Relaxed crystal structures

Zn2SnS4 (I-42m), relaxed in r2SCAN:
{"group": "I-42m", "cell": {"a": 5.428, "c": 10.711}, "sites": [["Zn", "4d", 0, 0.5, 0.25], ["Sn", "2a", 0, 0, 0], ["S", "8i", 0.2385, 0.2385, 0.3752]]}

Zn2SnS4 (I-4), relaxed in r2SCAN:
{"group": "I-4", "cell": {"a": 5.374, "c": 10.86}, "sites": [["Sn", "2a", 0, 0, 0], ["Zn", "2b", 0, 0, 0.5], ["Zn", "2c", 0, 0.5, 0.25], ["S", "8g", 0.2627, 0.2483, 0.132]]}
